Relaxed point defects in AlInP2 (I-42d)

Each is one defect in a periodic cell, named by the atoms that it adds and removes. Nearby atoms may have rearranged, and its site needn't be the most stable one. Unless it was free, the lattice is the bulk crystal's, which may come from another functional.

Ca in place of one Al atom (Al11CaIn12P24, charge -1), relaxed in r2SCAN:
48
Lattice="2.8452 -8.5356 -5.6641 2.8452 8.5356 -5.6641 8.5356 -2.8452 5.6641" pbc="T T T"
Al 5.653 -2.912 -8.432
P 7.143 -1.601 -7.093
P 4.275 1.598 -7.083
P 4.27 -4.192 -7.027
Al 2.858 -2.871 -5.661
Al 8.558 -2.836 -5.658
In 5.739 0.008 -5.718
In 5.646 5.695 -5.694
In 5.736 -5.702 -5.6
P 4.187 -1.422 -4.325
P 7.271 1.427 -4.252
P 4.088 4.273 -4.252
P 7.314 -4.245 -4.231
P 9.817 -1.413 -4.236
P 12.784 -4.448 -4.051
P 4.276 -6.977 -4.043
Al 2.906 -0.027 -2.924
In 5.753 -8.52 -2.768
Al 8.542 -5.687 -2.814
Al 2.895 -5.639 -2.776
In 11.342 -2.859 -2.767
In 5.694 -2.845 -2.835
Al 8.535 0.002 -2.834
In 5.678 2.855 -2.844
P 1.574 -1.417 -1.659
P 9.763 -9.962 -1.624
P 7.133 -6.923 -1.362
P 4.288 -4.382 -1.363
P 9.93 -4.431 -1.353
P 7.108 -1.26 -1.415
P 4.258 1.269 -1.446
P 9.954 1.278 -1.427
P 7.103 4.435 -1.437
In 8.54 -8.527 -0.006
Al 5.688 -5.675 0.006
In 8.502 -2.845 0.031
Al 5.652 -0.006 -0.025
Al 11.372 0.001 -0.012
In 8.497 2.837 -0.002
P 10.141 -7.158 1.4
P 6.921 -4.26 1.429
P 4.343 -1.409 1.353
P 10.112 -1.42 1.399
P 6.903 1.435 1.375
In 8.536 -5.734 2.756
Al 5.601 -2.806 2.756
In 8.51 0.037 2.782
Ca 8.524 -2.854 5.645

Ca in place of one Al atom (Al11CaIn12P24, charge +1, atomic moments summing to 1.1 μB), relaxed in r2SCAN:
48
Lattice="2.8452 -8.5356 -5.6641 2.8452 8.5356 -5.6641 8.5356 -2.8452 5.6641" pbc="T T T"
Al 5.758 -2.925 -8.382
P 7.166 -1.559 -7.079
P 4.292 1.624 -7.071
P 4.256 -4.156 -7.038
Al 2.853 -2.823 -5.665
In 5.74 0.034 -5.7
Al 2.852 2.878 -5.672
In 5.712 -5.723 -5.608
Al 8.559 -2.833 -5.646
P 7.29 -4.254 -4.253
P 4.188 -1.409 -4.32
P 4.123 4.303 -4.266
P 4.156 -7.056 -4.171
P 9.814 -1.387 -4.248
P 7.275 1.449 -4.25
P 12.588 -4.613 -3.833
In 5.72 -2.817 -2.85
Al 2.937 0.044 -2.94
In 5.723 -8.484 -2.813
Al 2.89 -5.653 -2.811
Al 8.535 -5.672 -2.818
Al 8.537 0.03 -2.837
In 5.7 2.873 -2.841
In 11.286 -2.757 -2.702
P 1.646 -1.455 -1.718
P 9.848 -10.001 -1.577
P 7.121 -6.927 -1.396
P 4.322 -4.398 -1.427
P 9.904 -4.409 -1.351
P 7.117 -1.237 -1.428
P 4.271 1.3 -1.444
P 9.97 1.3 -1.427
P 7.116 4.452 -1.422
In 8.551 -8.527 -0.016
Al 5.695 -5.673 0.009
In 2.878 -2.857 -0.024
In 8.493 -2.808 0.03
Al 5.657 -0.004 -0.036
In 8.435 2.778 -0.031
Ca 11.252 5.354 0.041
P 10.152 -7.139 1.379
P 6.927 -4.24 1.413
P 4.369 -1.393 1.372
P 10.122 -1.392 1.382
P 6.891 1.402 1.411
In 8.515 -5.731 2.72
Al 5.632 -2.806 2.779
In 8.544 0.026 2.795

Ca in place of one Al atom (Al11CaIn12P24, charge +3), loosely relaxed in r2SCAN:
48
Lattice="2.8452 -8.5356 -5.6641 2.8452 8.5356 -5.6641 8.5356 -2.8452 5.6641" pbc="T T T"
In 8.389 -0.084 -8.686
Al 5.788 -2.936 -8.333
Al 5.386 3.1 -8.249
P 7.201 -1.591 -7.031
P 4.324 1.462 -7.037
P 4.395 -4.112 -6.846
Ca 12.876 -2.596 -5.953
In 5.807 -5.876 -5.65
Al 8.637 -2.865 -5.659
In 5.5 5.71 -5.737
Al 2.861 -2.823 -5.574
In 5.795 -0.044 -5.579
Al 2.976 2.796 -5.604
Al 8.422 2.9 -5.648
P 4.126 -7.808 -5.076
P 7.346 -4.34 -4.277
P 9.974 -1.448 -4.281
P 4.173 -1.441 -4.186
P 7.375 1.394 -4.208
P 4.183 4.23 -4.169
P 12.944 -4.487 -4.017
In 5.788 -2.879 -2.863
Al 3.034 0.049 -2.758
Al 8.667 -0.036 -2.837
In 5.91 2.915 -2.829
Al 8.462 -5.715 -2.746
In 11.384 -2.969 -2.728
In 11.247 3.017 -2.654
P 9.542 -9.194 -2.258
P 6.792 -6.855 -1.567
P 4.214 -4.338 -1.437
P 7.226 -1.311 -1.44
P 4.508 1.333 -1.447
P 9.933 -4.501 -1.346
P 10.034 1.207 -1.316
P 7.363 4.457 -1.311
P 1.451 -0.822 -1.15
In 8.285 -8.198 -0.069
Al 5.703 -0.131 -0.066
In 8.579 -2.857 0.021
In 8.632 2.642 0.23
P 4.269 -1.474 1.222
P 6.941 -4.21 1.4
P 10.266 -1.528 1.395
P 9.981 -6.991 1.473
P 6.722 0.966 1.832
Al 5.564 -2.752 2.592
In 9.077 -0.029 2.944

Ca in place of one Al atom (Al11CaIn12P24, atomic moments summing to 0.5 μB), relaxed in r2SCAN:
48
Lattice="2.8452 -8.5356 -5.6641 2.8452 8.5356 -5.6641 8.5356 -2.8452 5.6641" pbc="T T T"
Al 5.661 -2.878 -8.445
In 8.565 0.031 -8.433
P 7.141 -1.593 -7.083
P 4.274 1.592 -7.076
P 4.275 -4.16 -7.038
Al 2.853 -2.855 -5.664
In 5.742 0.02 -5.709
In 5.72 -5.677 -5.585
Al 8.552 -2.831 -5.648
In 11.359 0.012 -5.634
Al 8.529 2.853 -5.63
In 5.682 5.651 -5.634
P 4.191 -1.428 -4.318
P 7.308 -4.242 -4.22
P 9.809 -1.416 -4.22
P 7.267 1.426 -4.23
P 4.089 4.263 -4.236
P 4.226 -7.005 -4.095
P 12.849 -4.386 -4.111
Al 2.941 0.017 -2.932
In 11.332 2.763 -2.919
Al 8.437 5.72 -2.894
Al 2.88 -5.657 -2.777
Al 8.54 -5.681 -2.799
In 11.367 -2.86 -2.785
In 5.7 -2.838 -2.823
Al 8.524 -0.005 -2.816
In 5.68 2.853 -2.821
P 9.737 -9.9 -1.652
P 1.693 -1.551 -1.75
P 7.115 -6.921 -1.365
P 4.303 -4.405 -1.379
P 9.942 -4.421 -1.365
P 7.103 -1.262 -1.397
P 4.25 1.285 -1.417
P 9.942 1.269 -1.408
P 7.099 4.442 -1.424
In 8.517 -2.841 0.026
Al 5.656 0 -0.016
Al 11.38 -0.001 -0.008
In 8.51 2.86 0.012
P 10.148 -7.156 1.396
P 6.929 -4.247 1.432
P 4.345 -1.392 1.371
P 10.107 -1.41 1.411
P 6.902 1.459 1.373
In 8.527 0.082 2.772
Ca 8.588 -2.883 5.469

Ca in place of one Al atom (Al11CaIn12P24, charge +2, atomic moments summing to 0.5 μB), loosely relaxed in r2SCAN:
48
Lattice="2.8452 -8.5356 -5.6641 2.8452 8.5356 -5.6641 8.5356 -2.8452 5.6641" pbc="T T T"
Al 6.1 -2.964 -8.369
P 4.014 -3.719 -7.478
P 4.345 1.603 -7.078
P 7.28 -1.51 -7.028
In 5.759 0.033 -5.666
Al 2.899 2.854 -5.667
Al 8.65 -2.822 -5.617
In 5.848 -5.843 -5.532
P 4.102 -7.078 -4.268
P 7.266 -4.197 -4.278
P 4.147 -1.381 -4.326
P 7.36 1.405 -4.254
P 4.272 4.227 -4.284
P 9.918 -1.429 -4.205
P 12.539 -4.999 -3.444
In 5.743 -8.444 -2.864
In 5.69 -2.779 -2.865
Al 2.882 0.054 -2.94
Al 8.489 -5.654 -2.827
Al 2.904 -5.645 -2.842
Al 8.615 0.009 -2.818
In 5.856 2.845 -2.822
In 11.298 -2.825 -2.592
P 1.579 -1.365 -1.621
P 9.964 -10.104 -1.465
P 4.347 -4.405 -1.459
P 7.099 -1.205 -1.458
P 4.291 1.312 -1.51
P 7.132 -6.936 -1.402
P 10.036 1.303 -1.405
P 9.771 -4.349 -1.325
P 7.213 4.424 -1.334
In 2.932 -2.84 -0.054
Al 5.621 -0.02 -0.054
In 8.582 -8.535 -0.03
Al 5.716 -5.669 0.008
Al 11.285 -5.566 -0.006
In 8.44 2.655 0.046
In 8.414 -2.747 0.058
Ca 11.098 5.092 0.3
P 10.168 -7.119 1.363
P 6.92 -4.24 1.432
P 4.399 -1.416 1.392
P 10.104 -1.368 1.376
P 6.801 1.375 1.411
In 8.548 -5.695 2.73
Al 5.682 -2.804 2.835
In 8.444 -0.028 2.755
